Relaxed structures from a DFT study of AlH(acac) adsorbed on Al/Co-terminated CoAl(110)

They can include metastable forms and reference structures, such as a clean host or a free molecule. Learned potentials proposed many of the starting structures, and made any amorphous part.

A slab (Al33C5Co32H8O2), relaxed in rev-vdW-DF2 with the first 32 atoms held:
80
Lattice="9.8332 0 0 -3.2777 9.2708 0 0 0 25" pbc="T T F"
Al 0 0 6
Co 2.458 0 6
Al 4.917 0 6
Co 7.375 0 6
Co -0.819 2.318 6
Al 1.639 2.318 6
Co 4.097 2.318 6
Al 6.555 2.318 6
Al -1.639 4.635 6
Co 0.819 4.635 6
Al 3.278 4.635 6
Co 5.736 4.635 6
Co -2.458 6.953 6
Al 0 6.953 6
Co 2.458 6.953 6
Al 4.917 6.953 6
Co 0.819 1.159 8.007
Al 3.278 1.159 8.007
Co 5.736 1.159 8.007
Al 8.194 1.159 8.007
Al 0 3.477 8.007
Co 2.458 3.477 8.007
Al 4.917 3.477 8.007
Co 7.375 3.477 8.007
Co -0.819 5.794 8.007
Al 1.639 5.794 8.007
Co 4.097 5.794 8.007
Al 6.555 5.794 8.007
Al -1.639 8.112 8.007
Co 0.819 8.112 8.007
Al 3.278 8.112 8.007
Co 5.736 8.112 8.007
Co 2.441 0.013 10.006
Al 4.916 0 10.007
Co -0.804 2.309 10.002
Al 1.642 2.324 10.029
Co 4.089 2.321 9.996
Al 6.546 2.325 10.016
Al -1.639 4.637 10.007
Co 0.824 4.63 9.996
Al 3.281 4.64 10.025
Co 5.734 4.643 10.001
Al 0.008 6.948 10.018
Co 2.465 6.954 10.001
Al 4.915 6.952 10.033
Co 7.369 6.952 9.994
Co 4.097 9.264 9.992
Al 6.551 9.266 10.031
Co 5.704 1.149 11.933
Co 2.468 3.489 11.949
Co 7.376 3.512 11.933
Co -0.819 5.763 11.936
Co 0.85 8.124 11.934
Al 8.126 1.193 12.042
Co 4.098 5.795 11.962
Co 5.756 8.14 12.006
Al 3.278 1.146 12.122
Co 0.825 1.168 12.062
Al -0.013 3.473 12.118
Al 4.929 3.475 12.139
Al 1.633 5.805 12.139
Al -1.589 8.063 12.055
Al 6.556 5.824 12.174
Al 3.307 8.123 12.173
H 1.023 1.558 13.526
Al 6.479 9.201 13.947
O 8.706 0.905 15.105
O -2.159 8.731 15.263
H 8.249 3.47 15.706
H 3.561 0.125 16.121
C 9.217 1.621 16.056
C 1.45 0.279 16.21
C 8.363 2.749 16.535
C 0.658 1.374 16.591
H 7.354 2.376 16.763
C -0.517 9.263 16.869
H -0.484 8.208 17.177
H 1.022 2.025 17.384
H -1.046 3.258 17.408
H 2.954 0.644 17.729

A slab (Al33C5Co32H8O2), relaxed in rev-vdW-DF2 with the first 32 atoms held:
80
Lattice="9.8332 0 0 -3.2777 9.2708 0 0 0 25" pbc="T T F"
Al 0 0 6
Co 2.458 0 6
Al 4.917 0 6
Co 7.375 0 6
Co -0.819 2.318 6
Al 1.639 2.318 6
Co 4.097 2.318 6
Al 6.555 2.318 6
Al -1.639 4.635 6
Co 0.819 4.635 6
Al 3.278 4.635 6
Co 5.736 4.635 6
Co -2.458 6.953 6
Al 0 6.953 6
Co 2.458 6.953 6
Al 4.917 6.953 6
Co 0.819 1.159 8.007
Al 3.278 1.159 8.007
Co 5.736 1.159 8.007
Al 8.194 1.159 8.007
Al 0 3.477 8.007
Co 2.458 3.477 8.007
Al 4.917 3.477 8.007
Co 7.375 3.477 8.007
Co -0.819 5.794 8.007
Al 1.639 5.794 8.007
Co 4.097 5.794 8.007
Al 6.555 5.794 8.007
Al -1.639 8.112 8.007
Co 0.819 8.112 8.007
Al 3.278 8.112 8.007
Co 5.736 8.112 8.007
Co 2.452 0.008 9.997
Al 4.916 -0.001 10.007
Co -0.81 2.315 9.997
Al 1.637 2.315 10.042
Co 4.078 2.327 10.01
Al 6.565 2.311 10.016
Al -1.639 4.635 10.007
Co 0.835 4.62 10.01
Al 3.277 4.635 10.032
Co 5.736 4.64 9.987
Al -0.009 6.96 10.016
Co 2.463 6.955 9.987
Al 4.919 6.957 10.021
Co 7.37 6.952 9.999
Co 4.098 9.265 9.999
Al 6.553 9.267 10.025
Co 5.733 1.127 11.932
Co 7.407 3.485 11.935
Co -0.848 5.781 11.933
Co 0.817 8.145 11.935
Co 0.808 1.142 11.953
Al 4.987 3.449 12.042
Co 4.084 5.775 11.974
Al 1.589 5.851 12.043
Co 5.731 8.104 11.958
Al 3.287 1.159 12.128
Al 8.18 1.157 12.139
Al -0.003 3.485 12.128
Co 2.46 3.478 12.113
Al -1.636 8.098 12.139
Al 6.531 5.785 12.161
Al 3.277 8.086 12.161
H 2.255 3.189 13.622
Al 3.337 4.715 13.94
O 4.567 4.135 15.173
O 2.394 5.682 15.182
H 7.092 4.684 15.871
H 2.086 8.243 15.895
C 5.003 4.914 16.113
C 2.992 6.344 16.122
C 4.286 6.032 16.569
C 6.341 4.555 16.669
C 2.216 7.487 16.689
H 6.355 3.488 16.938
H 1.206 7.147 16.962
H 4.727 6.646 17.352
H 6.618 5.168 17.534
H 2.71 7.946 17.553

A slab (Al33C5Co32H8O2), relaxed in rev-vdW-DF2 with the first 32 atoms held:
80
Lattice="9.8332 0 0 -3.2777 9.2708 0 0 0 25" pbc="T T F"
Al 0 0 6
Co 2.458 0 6
Al 4.917 0 6
Co 7.375 0 6
Co -0.819 2.318 6
Al 1.639 2.318 6
Co 4.097 2.318 6
Al 6.555 2.318 6
Al -1.639 4.635 6
Co 0.819 4.635 6
Al 3.278 4.635 6
Co 5.736 4.635 6
Co -2.458 6.953 6
Al 0 6.953 6
Co 2.458 6.953 6
Al 4.917 6.953 6
Co 0.819 1.159 8.007
Al 3.278 1.159 8.007
Co 5.736 1.159 8.007
Al 8.194 1.159 8.007
Al 0 3.477 8.007
Co 2.458 3.477 8.007
Al 4.917 3.477 8.007
Co 7.375 3.477 8.007
Co -0.819 5.794 8.007
Al 1.639 5.794 8.007
Co 4.097 5.794 8.007
Al 6.555 5.794 8.007
Al -1.639 8.112 8.007
Co 0.819 8.112 8.007
Al 3.278 8.112 8.007
Co 5.736 8.112 8.007
Co 2.442 0.013 10.004
Al 4.917 0 10.007
Co -0.803 2.308 10.002
Al 1.643 2.324 10.029
Co 4.089 2.321 9.996
Al 6.547 2.325 10.017
Al -1.639 4.637 10.007
Co 0.825 4.629 9.995
Al 3.281 4.64 10.025
Co 5.734 4.643 10.001
Al 0.009 6.948 10.018
Co 2.465 6.954 10.001
Al 4.916 6.952 10.034
Co 7.369 6.952 9.994
Co 4.098 9.264 9.993
Al 6.551 9.265 10.03
Co 5.705 1.149 11.934
Co 2.468 3.489 11.949
Co 7.376 3.512 11.933
Co -0.818 5.762 11.936
Co 0.851 8.124 11.934
Al 8.128 1.193 12.045
Co 4.098 5.795 11.962
Co 5.756 8.14 12.007
Al 3.279 1.146 12.12
Co 0.826 1.168 12.06
Al -0.013 3.473 12.118
Al 4.929 3.475 12.139
Al 1.633 5.805 12.139
Al -1.587 8.062 12.051
Al 6.556 5.825 12.174
Al 3.307 8.123 12.174
H 1.054 1.543 13.524
Al 6.489 9.198 13.946
O 8.769 0.915 15.139
O -2.129 8.684 15.229
H 8.391 3.485 15.767
H 3.63 0.009 16.02
C -0.509 1.611 16.079
C 1.527 0.218 16.171
C 0.773 1.33 16.578
C 8.513 2.757 16.589
H 7.502 2.408 16.845
C -0.43 9.167 16.791
H -0.416 8.11 17.096
H 1.174 1.967 17.364
H -0.86 3.252 17.451
H 3.081 0.54 17.646
